Relaxed structures: P-3m1 CaMg2Sb2(0001) on P42/mnm SnO2(100)

4 cells of CaMg2Sb2(0001) on 5 of SnO2(100), with [11-20] along [010]; the film is strained by +2.1% and −0.6% in the plane and −0.4% along its normal. The learned potential PET-MAD placed the film on the substrate, for up to three pairs of terminations. DFT then relaxed up to 6 Å on each side of the interface, with the rest of the substrate held and the rest of the film rigid, and the same atoms of each slab alone.

The interface (12 Ca, 24 Mg, 80 O, 24 Sb and 40 Sn atoms), relaxed in r2SCAN+rVV10:
180
Lattice="0 4.7519 0 -16.0241 0 0 0 0 53.76" pbc="T T F"
O -12.82 1.725 6.599
O -9.615 1.725 6.599
O -6.41 1.725 6.599
O -3.206 1.725 6.599
O -0.001 1.725 6.599
Sn -14.423 2.321 7.633
Sn -11.218 2.321 7.633
Sn -8.013 2.321 7.633
Sn -4.808 2.321 7.633
Sn -1.603 2.321 7.633
O -12.819 3.425 8.493
O -9.614 3.425 8.493
O -6.41 3.425 8.493
O -3.205 3.425 8.493
O 0 3.425 8.493
O -14.423 0.973 9.15
O -11.218 0.973 9.15
O -8.013 0.973 9.15
O -4.809 0.973 9.15
O -1.604 0.973 9.15
Sn -12.821 0.005 10.035
Sn -9.616 0.005 10.035
Sn -6.411 0.005 10.035
Sn -3.206 0.005 10.035
Sn -0.001 0.005 10.035
O -14.423 3.822 10.943
O -11.218 3.822 10.943
O -8.013 3.822 10.943
O -4.809 3.822 10.943
O -1.604 3.822 10.943
O -12.819 1.451 11.494
O -9.614 1.451 11.494
O -6.41 1.451 11.494
O -3.205 1.451 11.494
O 0 1.451 11.494
Sn -14.422 2.376 12.407
Sn -11.217 2.376 12.407
Sn -8.012 2.376 12.407
Sn -4.807 2.376 12.407
Sn -1.602 2.376 12.407
O -12.819 3.3 13.331
O -9.614 3.3 13.331
O -6.41 3.3 13.331
O -3.205 3.3 13.331
O 0 3.3 13.331
O -14.422 0.923 13.86
O -11.217 0.923 13.86
O -8.012 0.923 13.86
O -4.807 0.923 13.86
O -1.602 0.923 13.86
Sn -12.819 0 14.783
Sn -9.614 0 14.783
Sn -6.41 0 14.783
Sn -3.205 0 14.783
Sn 0 0 14.783
O -14.422 3.828 15.707
O -11.217 3.828 15.707
O -8.012 3.828 15.707
O -4.807 3.828 15.707
O -1.602 3.828 15.707
O -12.819 1.452 16.236
O -9.614 1.452 16.236
O -6.41 1.452 16.236
O -3.205 1.452 16.236
O 0 1.452 16.236
Sn -14.422 2.376 17.159
Sn -11.217 2.376 17.159
Sn -8.012 2.376 17.159
Sn -4.807 2.376 17.159
Sn -1.602 2.376 17.159
O -12.819 3.3 18.083
O -9.614 3.3 18.083
O -6.41 3.3 18.083
O -3.205 3.3 18.083
O 0 3.3 18.083
O -14.422 0.923 18.611
O -11.217 0.923 18.611
O -8.012 0.923 18.611
O -4.807 0.923 18.611
O -1.602 0.923 18.611
Sn -12.819 0 19.535
Sn -9.614 0 19.535
Sn -6.41 0 19.535
Sn -3.205 0 19.535
Sn 0 0 19.535
O -8.011 3.824 20.388
O -4.8 3.824 20.44
O -14.412 3.816 20.469
O -11.225 3.819 20.47
O -1.614 3.821 20.476
O -12.803 1.437 21.046
O -9.668 1.425 20.991
O -6.373 1.395 21.018
O -3.187 1.453 21.027
O -0.015 1.41 21.067
Sn -8.028 2.361 21.747
Sn -14.405 2.358 21.945
Sn -4.759 2.417 21.904
Sn -11.24 2.4 21.973
Sn -1.622 2.395 21.981
O -6.451 3.333 22.651
O -9.554 3.367 22.687
O -16.009 3.341 22.782
O -12.824 3.347 22.928
O -3.237 3.4 22.912
O -8.059 1.083 23.303
O -4.79 1.087 23.449
O -14.396 1.021 23.517
O -11.174 1.012 23.544
O -1.636 1.062 23.582
Sn -6.445 0.053 23.959
Sn -9.558 4.687 24.186
Sn -0.023 4.715 24.218
Sn -12.746 4.677 24.536
Sn -3.293 4.74 24.57
O -10.947 3.585 25.105
O -1.546 3.768 25.205
O -5.19 3.992 25.26
O -7.919 4.268 25.278
O -14.547 4.053 25.399
Mg -6.516 4.352 26.821
Mg -10.434 2.811 26.851
Mg -2.005 2.866 26.882
Mg -14.596 4.626 27.263
Sb -11.867 0.448 27.631
Sb -3.555 0.486 27.576
Sb -7.816 2.156 27.914
Sb -15.726 2.283 28.23
Ca -5.158 2.42 29.591
Ca -9.03 4.674 29.658
Ca -1.092 0.009 29.798
Ca -13.069 2.506 29.755
Sb -6.401 0.024 31.532
Sb -10.422 2.386 31.521
Sb -2.454 2.399 31.534
Sb -14.416 0.042 31.573
Mg -11.738 0.025 32.451
Mg -3.726 0.025 32.451
Mg -15.744 2.401 32.451
Mg -7.732 2.401 32.451
Mg -14.44 0.022 34.435
Mg -6.428 0.022 34.435
Mg -10.434 2.398 34.435
Mg -2.422 2.398 34.435
Sb -11.748 0.024 35.353
Sb -3.736 0.024 35.353
Sb -15.754 2.4 35.353
Sb -7.742 2.4 35.353
Ca -9.083 0.024 37.198
Ca -1.071 0.024 37.198
Ca -13.089 2.4 37.198
Ca -5.077 2.4 37.198
Sb -14.429 0.025 39.04
Sb -6.417 0.025 39.04
Sb -10.423 2.401 39.04
Sb -2.411 2.401 39.04
Mg -11.738 0.025 39.958
Mg -3.726 0.025 39.958
Mg -15.744 2.401 39.958
Mg -7.732 2.401 39.958
Mg -14.44 0.022 41.942
Mg -6.428 0.022 41.942
Mg -10.434 2.398 41.942
Mg -2.422 2.398 41.942
Sb -11.748 0.024 42.86
Sb -3.736 0.024 42.86
Sb -15.754 2.4 42.86
Sb -7.742 2.4 42.86
Ca -9.075 0.026 44.674
Ca -1.063 0.026 44.674
Ca -13.081 2.402 44.674
Ca -5.069 2.402 44.674
Sb -14.436 0.025 46.623
Sb -6.424 0.025 46.623
Sb -10.43 2.401 46.623
Sb -2.418 2.401 46.623
Mg -11.743 0.027 47.194
Mg -3.731 0.027 47.194
Mg -15.749 2.403 47.194
Mg -7.737 2.403 47.194

The strained slab of P-3m1 CaMg2Sb2(0001) alone (12 Ca, 24 Mg and 24 Sb atoms), relaxed in r2SCAN+rVV10:
60
Lattice="0 4.7519 0 -16.0241 0 0 0 0 33.6" pbc="T T F"
Mg -14.43 0.067 6.807
Mg -6.418 0.068 6.806
Mg -10.423 2.447 6.805
Mg -2.413 2.445 6.805
Sb -11.734 0.069 7.371
Sb -3.721 0.068 7.371
Sb -15.74 2.441 7.374
Sb -7.728 2.443 7.372
Ca -9.081 0.065 9.322
Ca -1.07 0.067 9.322
Ca -13.088 2.44 9.323
Ca -5.076 2.44 9.322
Sb -14.422 0.067 11.14
Sb -6.41 0.067 11.14
Sb -10.416 2.443 11.14
Sb -2.405 2.443 11.14
Mg -11.728 0.069 12.052
Mg -3.716 0.069 12.052
Mg -15.734 2.445 12.052
Mg -7.722 2.445 12.052
Mg -14.431 0.067 14.036
Mg -6.418 0.067 14.036
Mg -10.425 2.443 14.036
Mg -2.413 2.443 14.036
Sb -11.738 0.069 14.954
Sb -3.726 0.069 14.954
Sb -15.744 2.445 14.954
Sb -7.732 2.445 14.954
Ca -9.073 0.069 16.799
Ca -1.061 0.069 16.799
Ca -13.079 2.445 16.799
Ca -5.067 2.445 16.799
Sb -14.419 0.07 18.641
Sb -6.407 0.07 18.641
Sb -10.413 2.446 18.641
Sb -2.401 2.446 18.641
Mg -11.728 0.069 19.559
Mg -3.716 0.069 19.559
Mg -15.734 2.445 19.559
Mg -7.722 2.445 19.559
Mg -14.431 0.067 21.543
Mg -6.418 0.067 21.543
Mg -10.425 2.443 21.543
Mg -2.413 2.443 21.543
Sb -11.738 0.069 22.461
Sb -3.726 0.069 22.461
Sb -15.744 2.445 22.461
Sb -7.732 2.445 22.461
Ca -9.065 0.071 24.275
Ca -1.053 0.071 24.275
Ca -13.071 2.447 24.275
Ca -5.059 2.447 24.275
Sb -14.427 0.07 26.224
Sb -6.414 0.07 26.224
Sb -10.421 2.446 26.224
Sb -2.408 2.446 26.224
Mg -11.733 0.072 26.795
Mg -3.721 0.072 26.795
Mg -15.739 2.448 26.795
Mg -7.727 2.448 26.795
